Relaxed point defects in ZnAsSr2GaO3 (P4/nmm)

Each is one defect in a periodic cell, named by the atoms that it adds and removes. Nearby atoms may have rearranged, and its site needn't be the most stable one. Unless it was free, the lattice is the bulk crystal's, which may come from another functional.

Sr in place of one Ga atom (As16Ga15O48Sr33Zn16, charge -1), relaxed in r2SCAN:
128
Lattice="7.8543 7.8543 0 -7.8543 7.8543 0 0 0 16.2728" pbc="T T T"
Zn -0.98 0.981 0.009
Zn -4.91 8.835 0.01
As -2.944 4.908 1.505
As 0.983 4.93 1.523
As -2.924 8.836 1.53
As 0.983 8.836 1.544
As 4.889 8.836 1.528
As 0.983 12.743 1.528
As -2.944 12.762 1.505
As 0.982 0.982 1.574
Sr -1.07 3.032 3.211
Sr -4.82 6.786 3.214
Sr -0.995 6.857 3.229
Sr 2.962 6.857 3.229
Sr -0.994 10.813 3.229
Sr 2.961 10.813 3.229
Sr -4.819 10.886 3.211
Sr -1.068 14.639 3.213
O 0.982 3.249 4.63
O 6.57 8.834 4.642
O -4.606 8.836 4.651
O 0.984 14.426 4.651
O 0.984 6.894 4.805
O -0.957 8.834 4.807
O 2.924 8.835 4.807
O 0.983 10.775 4.804
Sr 0.982 0.983 4.875
O -2.984 2.985 4.896
O -4.867 4.868 4.895
O -1.022 4.948 4.898
O 2.987 4.946 4.9
O -2.906 6.831 4.893
O 4.87 6.83 4.893
O -2.903 10.84 4.894
O -1.02 12.723 4.896
Ga 0.983 4.995 5.2
Ga -2.855 8.836 5.202
Ga 0.983 8.835 5.198
Ga 4.822 8.836 5.201
Ga 0.983 12.674 5.202
Ga -2.944 4.907 5.257
Ga -2.944 12.761 5.257
Sr -0.98 2.949 6.798
Sr 2.949 2.948 6.797
Sr -4.896 6.862 6.792
Sr -0.996 6.855 6.811
Sr 2.964 6.854 6.81
Sr 6.862 6.863 6.793
Sr -0.996 10.815 6.812
Sr 2.964 10.816 6.812
O -2.95 4.914 7.137
O 0.981 4.959 7.084
O -2.885 8.834 7.086
O 0.983 8.835 7.065
O 4.856 8.831 7.085
O 0.985 12.703 7.086
O -2.938 12.767 7.137
O 0.98 1.014 7.19
O -1.008 2.968 9.237
O -4.89 6.851 9.233
O -0.975 6.873 9.245
O 2.941 6.873 9.244
O -4.882 10.821 9.236
O -0.976 10.791 9.245
O 2.943 10.79 9.245
O -0.999 14.703 9.233
Sr -2.944 4.906 9.531
Sr 0.983 4.911 9.512
Sr -6.872 8.835 9.528
Sr -2.938 8.833 9.512
Sr 0.983 8.833 9.505
Sr 4.904 8.833 9.511
Sr -2.945 12.76 9.531
Sr 0.983 12.753 9.511
Ga -0.984 2.947 11.106
Ga -4.906 6.868 11.104
Ga -0.98 6.871 11.116
Ga 2.946 6.871 11.115
Ga -4.905 10.801 11.106
Ga -0.98 10.797 11.116
Ga 2.946 10.797 11.116
Ga -0.983 14.722 11.104
O 0.983 2.947 11.443
O 0.983 6.87 11.448
O -4.904 8.835 11.447
O 6.87 8.835 11.446
O 0.983 10.797 11.449
O 0.983 14.721 11.444
O -4.908 4.907 11.459
O -0.981 4.908 11.464
O 2.947 4.908 11.463
O -2.944 6.871 11.457
O 4.91 6.87 11.457
O -0.981 8.833 11.452
O 2.947 8.833 11.452
O -2.943 10.797 11.461
O 4.909 10.798 11.462
O -0.98 12.761 11.46
Sr -2.945 4.908 13.067
Sr 0.983 4.905 13.06
Sr -6.872 8.834 13.053
Sr -2.947 8.833 13.06
Sr 0.983 8.833 13.057
Sr 4.913 8.833 13.059
Sr -2.944 12.762 13.067
Sr 0.983 12.764 13.059
As -0.979 6.877 14.649
As 2.943 6.875 14.648
As -0.969 2.933 14.673
As -4.921 6.882 14.674
As -4.921 10.786 14.673
As -0.977 10.793 14.651
As 2.942 10.794 14.65
As -0.969 14.736 14.674
Zn -0.975 4.913 16.23
Zn 2.939 4.913 16.229
Zn -2.941 6.88 16.214
Zn 0.982 6.876 16.226
Zn 4.905 6.879 16.213
Zn 2.942 8.835 16.25
Zn -2.941 10.792 16.214
Zn 0.982 10.796 16.23
Zn 4.905 10.792 16.213
Zn -0.974 12.758 16.232
Zn 2.939 12.758 16.231
Zn 0.982 2.943 16.267
Zn -6.872 6.875 16.268
Zn -0.977 8.835 16.251

Zn in place of one O atom (As16Ga16O47Sr32Zn17, charge +2), loosely relaxed in r2SCAN:
128
Lattice="7.8543 7.8543 0 -7.8543 7.8543 0 0 0 16.2728" pbc="T T T"
Zn 2.945 8.835 0.008
Zn -0.949 0.981 0.064
Zn 1.017 2.958 0.052
Zn -6.837 6.859 0.052
Zn -2.982 6.859 0.051
Zn -1.014 8.835 0.065
Zn -2.982 10.812 0.052
As -2.894 4.828 1.531
As 0.927 4.993 1.53
As 4.963 4.99 1.532
As 0.927 12.679 1.529
As 0.96 8.836 1.582
As 4.931 8.835 1.582
As -6.752 8.836 1.717
As -3.065 8.836 1.718
Sr 2.944 3.509 3.056
Sr -4.909 6.309 3.053
Sr -0.958 2.953 3.232
Sr -1.008 6.867 3.23
Sr 2.947 6.975 3.25
Sr 2.947 10.698 3.25
Sr -1.007 10.806 3.231
Sr -0.958 14.721 3.231
Zn -4.907 8.835 3.656
O -2.9 2.911 4.835
O 1.087 2.997 4.819
O -6.765 6.825 4.816
O -3.057 6.833 4.817
O 0.938 6.909 4.831
O 4.954 6.91 4.834
O -3.055 10.844 4.818
O 0.937 10.766 4.832
O -0.947 0.983 4.856
O -0.984 4.913 4.862
O 2.946 5.059 4.891
O -1.014 8.837 4.857
O 2.946 8.837 4.912
O 2.946 12.615 4.889
O -0.983 12.763 4.861
Ga 0.933 0.984 5.176
Ga -2.935 4.86 5.226
Ga 0.97 4.964 5.226
Ga 4.92 4.962 5.226
Ga -2.892 8.838 5.18
Ga 0.961 8.837 5.229
Ga 4.932 8.838 5.228
Ga 0.97 12.712 5.226
Sr -0.984 2.965 6.829
Sr 2.945 3.004 6.809
Sr -4.91 6.817 6.808
Sr -0.976 6.856 6.831
Sr 2.946 6.904 6.826
Sr -0.978 10.82 6.83
Sr 2.947 10.773 6.825
Sr -0.984 14.711 6.829
O -6.751 8.838 7.023
O -3.067 8.837 7.026
O -2.928 4.883 7.088
O 0.963 4.943 7.088
O 4.927 4.939 7.088
O 0.941 8.837 7.092
O 4.952 8.837 7.092
O 0.963 12.732 7.088
O -0.955 2.944 9.237
O 2.945 2.974 9.232
O -4.909 6.842 9.232
O -1.01 6.872 9.237
O 2.947 6.883 9.245
O -1.009 10.798 9.237
O 2.947 10.786 9.245
O -0.955 14.725 9.237
Sr -2.946 4.894 9.535
Sr 0.983 4.922 9.536
Sr 4.908 4.92 9.535
Sr -6.851 8.834 9.509
Sr -2.967 8.835 9.51
Sr 0.974 8.834 9.535
Sr 4.917 8.835 9.535
Sr 0.983 12.749 9.536
Ga -0.968 2.943 11.108
Ga 2.945 2.958 11.104
Ga -4.909 6.858 11.103
Ga -0.995 6.874 11.108
Ga 2.946 6.879 11.116
Ga -0.995 10.796 11.108
Ga 2.946 10.791 11.116
Ga -0.968 14.727 11.108
O -4.91 8.835 11.421
O -0.96 0.981 11.451
O -2.932 2.938 11.457
O 0.992 2.955 11.464
O -0.982 4.908 11.474
O 2.946 4.922 11.474
O -6.862 6.861 11.465
O -2.956 6.862 11.465
O 0.969 6.878 11.455
O 4.922 6.878 11.457
O -1.002 8.835 11.452
O 2.946 8.835 11.476
O -2.956 10.808 11.465
O 0.969 10.792 11.455
O 2.946 12.748 11.474
O -0.982 12.762 11.474
Sr -6.853 8.836 13.049
Sr -2.965 8.835 13.05
Sr -2.944 4.898 13.064
Sr 0.982 4.918 13.064
Sr 4.91 4.917 13.064
Sr 0.966 8.835 13.055
Sr 4.925 8.835 13.055
Sr 0.982 12.752 13.064
As -0.927 2.91 14.725
As 2.945 2.956 14.731
As -4.91 6.861 14.732
As -1.037 6.908 14.725
As 2.946 6.893 14.675
As -1.037 10.764 14.725
As 2.945 10.777 14.674
As -0.926 14.761 14.725
Zn -0.983 4.909 16.2
Zn 0.968 6.918 16.213
Zn 4.923 6.917 16.215
Zn -4.909 8.836 16.235
Zn 0.968 10.752 16.213
Zn 4.922 10.753 16.214
Zn -0.983 12.763 16.2
Zn 2.946 4.972 16.261
Zn 2.945 12.698 16.259

Zn in place of one O atom (As16Ga16O47Sr32Zn17, charge +1, atomic moments summing to 0.8 μB), loosely relaxed in r2SCAN:
128
Lattice="7.8543 7.8543 0 -7.8543 7.8543 0 0 0 16.2728" pbc="T T T"
Zn 1.01 2.942 0.029
Zn -6.844 6.876 0.029
Zn -2.97 6.876 0.026
Zn 2.946 8.836 0.007
Zn -2.97 10.797 0.026
Zn -0.92 0.982 0.061
Zn -1.043 8.836 0.058
As -2.899 4.835 1.516
As 0.936 4.984 1.516
As 4.956 4.983 1.516
As 0.936 12.689 1.516
As 0.956 8.837 1.567
As 4.937 8.837 1.569
As -6.754 8.837 1.695
As -3.058 8.836 1.691
Sr 2.945 3.456 3.068
Sr -4.909 6.363 3.067
Sr -0.938 2.958 3.244
Sr -1.026 6.862 3.243
Sr 2.945 6.974 3.243
Sr 2.945 10.699 3.243
Sr -1.026 10.812 3.243
Sr -0.938 14.716 3.244
Zn -4.912 8.836 3.938
O -2.896 2.903 4.821
O 0.932 6.917 4.82
O 4.958 6.917 4.821
O 0.932 10.757 4.82
O -0.964 0.982 4.857
O 1.069 3.062 4.856
O -0.983 4.911 4.875
O 2.945 5.084 4.882
O -3.036 6.76 4.855
O -1.001 8.837 4.857
O 2.945 8.837 4.906
O -3.036 10.914 4.856
O 2.945 12.59 4.882
O -0.983 12.763 4.875
O 1.069 14.612 4.855
Ga 0.909 0.983 5.182
Ga -2.938 4.837 5.234
Ga 0.973 4.984 5.234
Ga 4.917 4.983 5.234
Ga -2.876 8.837 5.179
Ga 0.962 8.837 5.228
Ga 4.928 8.837 5.229
Ga 0.973 12.69 5.234
Sr -0.972 2.965 6.825
Sr 2.945 3.013 6.801
Sr -4.909 6.806 6.801
Sr -0.991 6.856 6.825
Sr 2.946 6.908 6.829
Sr -0.991 10.819 6.825
Sr 2.945 10.767 6.828
Sr -0.973 14.71 6.826
O -6.817 8.836 7.047
O -3.007 8.837 7.044
O -2.937 4.836 7.103
O 0.972 4.985 7.103
O 4.918 4.983 7.104
O 0.952 8.837 7.094
O 4.937 8.837 7.095
O 0.972 12.689 7.103
O -0.954 2.943 9.239
O 2.945 2.977 9.227
O -4.909 6.839 9.227
O -1.012 6.873 9.238
O 2.946 6.892 9.247
O -1.012 10.797 9.238
O 2.946 10.777 9.247
O -0.953 14.727 9.239
Sr -2.948 4.89 9.535
Sr 0.984 4.926 9.535
Sr 4.906 4.926 9.535
Sr -6.861 8.835 9.507
Sr -2.958 8.835 9.507
Sr 0.972 8.835 9.53
Sr 4.918 8.835 9.531
Sr 0.984 12.743 9.535
Ga -0.968 2.943 11.11
Ga 2.945 2.957 11.1
Ga -4.909 6.859 11.099
Ga -0.996 6.874 11.109
Ga 2.946 6.881 11.117
Ga -0.996 10.797 11.109
Ga 2.946 10.789 11.117
Ga -0.968 14.728 11.11
O -2.933 2.938 11.45
O 0.97 6.878 11.448
O 4.922 6.878 11.45
O -4.91 8.835 11.416
O -1.002 8.835 11.45
O 0.97 10.792 11.448
O -0.96 0.981 11.45
O 0.993 2.955 11.46
O -0.982 4.908 11.466
O 2.946 4.923 11.467
O -6.861 6.861 11.461
O -2.957 6.862 11.46
O 2.946 8.835 11.478
O -2.957 10.809 11.46
O 2.946 12.747 11.467
O -0.982 12.762 11.466
Sr -6.853 8.836 13.05
Sr -2.965 8.835 13.05
Sr -2.944 4.899 13.062
Sr 0.982 4.917 13.062
Sr 4.911 4.917 13.062
Sr 0.965 8.835 13.054
Sr 4.927 8.835 13.055
Sr 0.982 12.754 13.062
As -0.937 2.912 14.701
As 2.946 2.956 14.71
As -4.908 6.862 14.71
As -1.024 6.905 14.699
As 2.946 6.895 14.666
As -1.024 10.767 14.698
As 2.947 10.778 14.665
As -0.937 14.76 14.702
Zn -0.981 4.909 16.187
Zn 2.946 4.963 16.248
Zn 0.965 6.92 16.208
Zn 4.927 6.92 16.21
Zn -4.908 8.836 16.239
Zn 0.965 10.752 16.208
Zn 4.927 10.752 16.21
Zn 2.946 12.71 16.247
Zn -0.981 12.763 16.187

Zn in place of one As atom (As15Ga16O48Sr32Zn17, charge +1), loosely relaxed in r2SCAN:
128
Lattice="7.8543 7.8543 0 -7.8543 7.8543 0 0 0 16.2728" pbc="T T T"
Zn -4.905 4.915 0.002
Zn -0.985 4.902 0.004
Zn 2.948 4.902 0.003
Zn -0.985 12.77 0.003
As 0.98 4.782 1.541
As -3.117 8.833 1.548
As 0.985 8.836 1.549
As 5.084 8.836 1.548
As 0.984 12.889 1.539
As -2.942 4.91 1.572
As 4.909 4.911 1.571
Zn -6.869 8.836 1.793
Sr -1.003 6.864 3.231
Sr 2.967 6.861 3.232
Sr -1.005 10.812 3.234
Sr 2.968 10.812 3.233
Sr -0.99 2.961 3.305
Sr 2.954 2.962 3.305
Sr -4.902 6.858 3.305
Sr -0.989 14.711 3.305
O 0.981 6.877 4.79
O -0.987 8.836 4.797
O 2.951 8.836 4.796
O 0.981 10.796 4.789
O 2.951 12.748 4.85
O -2.951 2.951 4.858
O 0.98 2.996 4.889
O -0.989 4.926 4.852
O 2.951 4.925 4.853
O -2.939 6.869 4.855
O 4.902 6.868 4.855
O -4.87 8.838 4.888
O 6.832 8.836 4.889
O -2.939 10.807 4.857
O -0.988 12.748 4.853
O 0.982 14.68 4.892
Ga 0.981 0.983 5.089
Ga -2.946 4.91 5.223
Ga 0.981 4.934 5.215
Ga 4.908 4.91 5.223
Ga -2.934 8.837 5.217
Ga 0.982 8.837 5.162
Ga 4.896 8.837 5.217
Ga 0.982 12.74 5.214
Sr -0.959 2.928 6.787
Sr 2.924 2.928 6.785
Sr -4.927 6.889 6.786
Sr -0.981 6.877 6.798
Sr 2.946 6.877 6.797
Sr 6.892 6.891 6.788
Sr -0.98 10.797 6.796
Sr 2.944 10.798 6.796
O 0.982 0.982 7.005
O 0.982 8.834 7.031
O -2.947 4.909 7.083
O 0.981 4.97 7.079
O -2.896 8.839 7.082
O 4.858 8.837 7.081
O 0.983 12.707 7.079
O -2.944 12.763 7.084
O -0.971 2.936 9.211
O 2.935 2.936 9.211
O -4.918 6.879 9.212
O -0.974 6.881 9.223
O 2.939 6.881 9.223
O -0.973 10.788 9.222
O 2.938 10.787 9.222
O -0.971 14.734 9.211
Sr -2.944 4.906 9.493
Sr 0.98 4.918 9.497
Sr -6.873 8.831 9.463
Sr -2.941 8.835 9.496
Sr 0.982 8.832 9.482
Sr 4.905 8.836 9.496
Sr -2.943 12.761 9.494
Sr 0.98 12.756 9.496
Ga -0.976 2.942 11.078
Ga 2.941 2.942 11.078
Ga -4.914 6.874 11.078
Ga -0.98 6.874 11.087
Ga 2.945 6.874 11.087
Ga -0.979 10.795 11.087
Ga 2.945 10.795 11.087
Ga -0.975 14.728 11.078
O -0.981 0.981 11.438
O -2.942 2.944 11.435
O 0.982 2.947 11.435
O -0.981 4.91 11.434
O 2.946 4.91 11.433
O -2.947 6.872 11.434
O 4.912 6.872 11.433
O -4.908 8.835 11.437
O -2.947 10.799 11.433
O 0.983 10.794 11.449
O -0.98 12.76 11.434
O 2.946 12.76 11.432
O 0.983 14.722 11.439
O 0.982 6.876 11.452
O -0.981 8.835 11.452
O 2.947 8.834 11.453
Sr -2.947 4.908 13.016
Sr 0.983 4.91 13.028
Sr -6.871 8.836 13.011
Sr -2.947 8.837 13.025
Sr 0.983 8.837 13.04
Sr 4.91 8.836 13.026
Sr -2.944 12.761 13.016
Sr 0.982 12.758 13.029
As -0.987 2.963 14.646
As 2.951 2.964 14.645
As -4.903 6.852 14.645
As -0.987 14.709 14.646
As -0.995 6.865 14.695
As 2.959 6.867 14.693
As -0.996 10.802 14.695
As 2.959 10.803 14.692
Zn -0.895 0.981 16.126
Zn -4.998 8.835 16.126
Zn 0.982 2.85 16.16
Zn 0.983 6.853 16.22
Zn -6.872 6.968 16.16
Zn -1.017 8.835 16.248
Zn 2.983 8.836 16.246
Zn 0.983 10.818 16.219
Zn -2.937 2.949 16.269
Zn -2.953 6.869 16.269
Zn 4.917 6.87 16.269
Zn -2.953 10.802 16.27

Zn in place of one As atom (As15Ga16O48Sr32Zn17, charge -1), relaxed in r2SCAN:
128
Lattice="7.8543 7.8543 0 -7.8543 7.8543 0 0 0 16.2728" pbc="T T T"
Zn -0.886 0.981 0.224
Zn -5.005 8.835 0.225
As 0.983 4.796 1.517
As -2.944 4.909 1.541
As 4.91 4.908 1.541
As 0.983 8.837 1.539
As 0.982 12.875 1.518
As -2.87 8.836 1.577
As 4.837 8.836 1.577
Zn 0.982 0.982 1.842
Sr -1.022 2.934 3.249
Sr -0.985 6.848 3.221
Sr 2.95 6.847 3.221
Sr -4.866 6.886 3.249
Sr 6.832 6.885 3.249
Sr -4.867 10.788 3.25
Sr -0.984 10.826 3.221
Sr 2.95 10.826 3.22
O 0.982 6.867 4.81
O -0.962 8.837 4.812
O 2.928 8.837 4.811
O 0.983 10.806 4.81
O 0.982 3.009 4.858
O -4.897 4.911 4.855
O -0.992 4.908 4.856
O 2.957 4.908 4.857
O -2.918 6.865 4.859
O 4.882 6.864 4.858
O -4.822 8.837 4.885
O 6.787 8.837 4.883
O -2.917 10.809 4.859
O 4.882 10.809 4.86
O -0.992 12.765 4.856
O 0.982 14.664 4.857
Ga 0.982 0.982 4.953
Ga -2.945 4.91 5.219
Ga 0.982 4.92 5.201
Ga 4.909 4.91 5.219
Ga -2.904 8.837 5.207
Ga 0.983 8.837 5.174
Ga 4.869 8.837 5.206
Ga 0.983 12.754 5.2
Sr -0.95 2.91 6.745
Sr -4.937 6.909 6.745
Sr 6.903 6.91 6.745
Sr -4.937 10.764 6.746
Sr -0.978 6.867 6.787
Sr 2.944 6.867 6.787
Sr -0.977 10.808 6.787
Sr 2.944 10.808 6.788
O 0.981 0.982 6.928
O 0.983 8.837 7.047
O -2.946 4.912 7.086
O 4.91 4.91 7.087
O 0.982 4.957 7.075
O -2.871 8.837 7.081
O 4.836 8.836 7.081
O 0.983 12.716 7.074
O -0.965 2.927 9.197
O -4.927 6.889 9.198
O -0.964 6.873 9.221
O 2.929 6.873 9.221
O -4.925 10.781 9.198
O -0.965 10.797 9.221
O 2.931 10.796 9.221
O -0.962 14.741 9.197
Sr 0.982 0.982 9.436
Sr -2.946 4.909 9.494
Sr 0.982 4.908 9.495
Sr 4.909 4.908 9.494
Sr -2.933 8.833 9.496
Sr 0.982 8.836 9.488
Sr 4.897 8.833 9.496
Sr 0.982 12.757 9.495
Ga -0.977 2.937 11.071
Ga -4.913 6.878 11.073
Ga -0.977 6.87 11.092
Ga 2.941 6.87 11.092
Ga 6.877 6.878 11.071
Ga -4.913 10.792 11.073
Ga -0.977 10.799 11.092
Ga 2.941 10.799 11.092
O 0.982 2.942 11.428
O -4.909 4.913 11.426
O -0.98 4.902 11.425
O 2.945 4.902 11.426
O -6.872 6.874 11.427
O -2.943 6.871 11.413
O 0.982 6.867 11.448
O 4.907 6.871 11.412
O -4.907 8.835 11.426
O -0.978 8.835 11.439
O 2.943 8.835 11.438
O 6.871 8.835 11.424
O -2.943 10.799 11.413
O 0.982 10.803 11.449
O 4.907 10.799 11.412
O -0.98 12.768 11.425
Sr 0.981 0.98 13.048
Sr -2.945 4.908 13.037
Sr 4.909 4.909 13.037
Sr -2.954 8.834 13.048
Sr 4.918 8.835 13.048
Sr 0.981 4.89 13.057
Sr 0.982 8.835 13.051
Sr 0.982 12.781 13.057
As -0.999 2.916 14.685
As -4.895 6.901 14.685
As -0.986 6.872 14.677
As 2.948 6.872 14.678
As 6.855 6.9 14.685
As -4.894 10.769 14.686
As -0.987 10.799 14.677
As 2.949 10.799 14.679
Zn 0.981 2.8 16.218
Zn -4.906 4.925 16.234
Zn -0.984 4.893 16.233
Zn 2.948 4.892 16.233
Zn 0.981 6.86 16.215
Zn -6.874 7.018 16.218
Zn 0.981 10.811 16.214
Zn -0.984 12.778 16.233
Zn -2.957 6.898 16.264
Zn 4.919 6.897 16.264
Zn -0.979 8.836 16.269
Zn 2.944 8.836 16.27
Zn -2.957 10.774 16.264
Zn 4.92 10.775 16.264

Zn in place of one Ga atom (As16Ga15O48Sr32Zn17, charge -1), loosely relaxed in r2SCAN:
128
Lattice="7.8543 7.8543 0 -7.8543 7.8543 0 0 0 16.2728" pbc="T T T"
Zn -0.981 0.982 0.001
Zn -4.908 4.908 -0.001
Zn -0.981 4.907 -0.001
Zn 2.945 4.909 -0.001
Zn -4.909 8.836 0.001
Zn -0.981 12.762 -0.001
As -2.944 4.909 1.564
As 0.984 4.91 1.564
As 4.91 4.911 1.564
As -6.871 8.834 1.563
As -2.942 8.835 1.564
As 0.983 8.835 1.565
As 4.908 8.835 1.564
As 0.983 12.762 1.563
Sr -0.99 6.861 3.221
Sr 2.955 6.86 3.221
Sr -0.99 10.81 3.223
Sr 2.958 10.808 3.222
Sr -0.974 2.936 3.252
Sr 2.937 2.941 3.253
Sr -4.917 6.88 3.253
Sr -0.97 14.735 3.251
O -2.96 2.96 4.845
O 0.981 3.039 4.811
O -4.894 4.893 4.844
O -0.997 4.924 4.847
O 2.962 4.924 4.849
O -2.93 6.858 4.842
O 0.983 6.877 4.812
O 4.895 6.857 4.84
O -4.815 8.837 4.815
O -0.975 8.834 4.814
O 2.941 8.834 4.814
O 6.78 8.835 4.815
O -2.929 10.815 4.844
O 0.983 10.794 4.811
O -0.995 12.749 4.845
O 0.983 14.635 4.814
Ga -2.945 4.909 5.216
Ga 0.982 4.924 5.186
Ga 4.91 4.909 5.216
Zn -6.871 8.833 5.164
Ga -2.928 8.836 5.186
Ga 0.983 8.836 5.177
Ga 4.894 8.836 5.186
Ga 0.983 12.747 5.185
Sr -0.93 2.896 6.751
Sr 2.897 2.896 6.751
Sr -4.95 6.915 6.752
Sr -0.99 6.863 6.776
Sr 2.959 6.863 6.776
Sr 6.917 6.916 6.752
Sr -0.988 10.809 6.773
Sr 2.956 10.809 6.774
O 0.983 8.833 7.049
O 0.982 0.984 7.138
O -2.949 4.91 7.085
O 0.983 4.949 7.065
O -2.905 8.837 7.065
O 4.872 8.836 7.065
O 0.984 12.726 7.064
O -2.94 12.763 7.085
O -0.985 2.946 9.217
O -4.904 6.867 9.216
O -0.977 6.873 9.221
O 2.944 6.872 9.222
O -4.903 10.801 9.217
O -0.976 10.793 9.221
O 2.943 10.793 9.221
O -0.983 14.72 9.216
Sr -2.944 4.905 9.488
Sr 0.982 4.91 9.488
Sr -6.872 8.829 9.509
Sr -2.943 8.833 9.488
Sr 0.983 8.83 9.484
Sr 4.908 8.833 9.487
Sr -2.944 12.759 9.488
Sr 0.982 12.762 9.487
Ga -0.981 2.943 11.087
Ga -4.908 6.87 11.086
Ga -0.981 6.87 11.092
Ga 2.946 6.87 11.092
Ga -4.907 10.798 11.087
Ga -0.98 10.797 11.092
Ga 2.947 10.797 11.092
Ga -0.981 14.724 11.086
O 0.983 2.947 11.438
O -0.98 4.907 11.442
O 2.947 4.907 11.442
O -2.944 6.87 11.439
O 0.983 6.872 11.441
O 4.91 6.871 11.439
O -4.903 8.834 11.443
O -0.979 8.833 11.441
O 2.945 8.833 11.442
O 6.869 8.833 11.443
O -2.943 10.797 11.438
O 0.983 10.796 11.437
O 4.909 10.797 11.439
O -0.98 12.76 11.442
O 2.946 12.76 11.441
O 0.983 14.719 11.444
Sr -6.872 8.835 13.046
Sr -2.945 4.904 13.05
Sr 0.983 4.905 13.051
Sr -2.943 8.835 13.051
Sr 0.983 8.837 13.054
Sr 4.909 8.836 13.052
Sr -2.944 12.758 13.05
Sr 0.983 12.757 13.053
As -0.982 2.945 14.673
As 2.945 2.945 14.675
As -4.909 6.87 14.676
As -0.98 6.87 14.673
As 2.946 6.873 14.675
As 6.872 6.871 14.677
As -0.982 10.797 14.674
As 2.945 10.798 14.674
Zn -2.945 2.945 16.257
Zn 0.981 2.944 16.259
Zn -6.873 6.873 16.259
Zn -2.945 6.872 16.258
Zn 0.982 6.871 16.257
Zn 4.909 6.873 16.258
Zn -0.982 8.835 16.27
Zn 2.946 8.837 16.271
Zn -2.946 10.8 16.257
Zn 0.982 10.8 16.256

Ga in place of one O atom (As16Ga17O47Sr32Zn16, charge +1), loosely relaxed in r2SCAN:
128
Lattice="7.8543 7.8543 0 -7.8543 7.8543 0 0 0 16.2728" pbc="T T T"
Zn -4.857 4.883 0.003
Zn -4.834 8.849 0.023
Zn 2.99 8.863 0.002
Zn -0.889 0.993 0.096
Zn 1.051 2.972 0.061
Zn -6.787 6.884 0.064
As -2.791 12.914 1.409
As -2.87 4.904 1.548
As 1.002 5.016 1.504
As 1.012 8.865 1.536
As 1.002 12.735 1.549
As -2.882 8.883 1.553
As 4.977 8.865 1.574
As -6.682 8.868 1.741
Sr 3.193 3.455 2.869
Sr -4.835 6.62 3.131
Sr -0.882 2.953 3.241
Sr -0.994 6.872 3.201
Sr 2.986 6.984 3.2
Sr -0.981 10.819 3.196
Sr 2.986 10.772 3.224
Sr -0.963 14.684 3.24
Ga -5.558 9.247 4.275
O 1.297 3.134 4.562
O 3.008 5.112 4.81
O -3 6.811 4.811
O 0.943 6.918 4.797
O -1.054 8.847 4.829
O 6.784 8.841 4.805
O 0.957 10.739 4.778
O -3.008 10.905 4.786
O -2.905 2.928 4.851
O -0.935 4.879 4.859
O 4.966 6.893 4.866
O 2.947 8.839 4.855
O -1.019 12.702 4.886
O 2.958 12.656 4.881
O 0.974 14.47 4.907
Ga -3.001 8.887 5.031
Ga 1.051 4.971 5.138
Ga -2.923 4.848 5.189
Ga 4.908 4.953 5.203
Ga 0.956 8.833 5.174
Ga 4.899 8.828 5.23
Ga 0.953 12.624 5.25
Ga -7.246 8.425 5.487
Sr -1.012 6.856 6.741
Sr -1.021 2.941 6.849
Sr 3.002 3.114 6.823
Sr -4.857 6.706 6.812
Sr 2.925 6.919 6.8
Sr 2.941 10.744 6.817
Sr -1.029 10.752 6.785
O -3.165 8.85 6.929
O 1.037 4.883 7.021
O 0.93 8.825 7.047
Sr -1.154 14.529 6.953
O -2.934 4.91 7.07
O 4.844 4.888 7.096
O 4.845 8.823 7.101
O 0.964 12.571 7.117
O 0.454 0.775 7.281
O 2.913 2.928 9.222
O -1.003 3.009 9.247
O -4.921 6.85 9.215
O -0.996 6.879 9.195
O 2.963 6.873 9.24
O -1.035 10.772 9.228
O 2.986 10.787 9.241
O -1.071 14.58 9.301
Sr -2.936 4.884 9.524
Sr 0.975 4.917 9.5
Sr -2.992 8.83 9.467
Sr 0.975 8.83 9.506
Sr 4.9 8.826 9.537
Sr 0.964 12.72 9.537
Sr 4.885 4.888 9.566
Sr -6.904 8.797 9.584
Ga 2.933 2.937 11.1
Ga -0.982 2.951 11.113
Ga -4.909 6.852 11.09
Ga -0.99 6.876 11.077
Ga 2.945 6.872 11.116
Ga -1.001 10.779 11.107
Ga 2.954 10.791 11.111
Ga -1.001 14.686 11.152
O 2.939 4.899 11.449
O -2.953 6.867 11.422
O 0.982 6.877 11.417
O -4.918 8.819 11.436
O -0.988 8.828 11.436
O 6.876 8.822 11.422
O -2.972 10.785 11.446
O 0.984 10.788 11.414
O 0.975 14.705 11.447
O -2.93 2.948 11.485
O 0.975 2.942 11.455
O -4.901 4.9 11.46
O -0.976 4.922 11.464
O 4.903 6.858 11.511
O 2.961 8.836 11.454
O -0.991 12.723 11.515
Sr -2.948 8.824 13.041
Sr 0.988 8.837 13.038
Sr -2.928 4.917 13.066
Sr 0.986 4.917 13.052
Sr -6.855 8.833 13.062
Sr 4.934 8.845 13.065
Sr -2.95 12.747 13.083
Sr 1.002 12.752 13.061
As -0.967 6.891 14.645
As 2.971 6.913 14.642
As -0.946 10.795 14.632
As -4.891 6.88 14.727
As -4.895 10.798 14.714
As 2.982 10.804 14.685
As -0.879 14.796 14.718
As -0.908 2.916 14.754
Zn -0.938 4.951 16.215
Zn 2.993 4.985 16.2
Zn 1.008 6.935 16.191
Zn 4.957 6.99 16.16
Zn -0.964 8.847 16.24
Zn -2.881 10.836 16.204
Zn 1.002 10.797 16.22
Zn -0.879 12.773 16.15
Zn -2.902 2.95 16.251
Zn -2.898 6.9 16.254
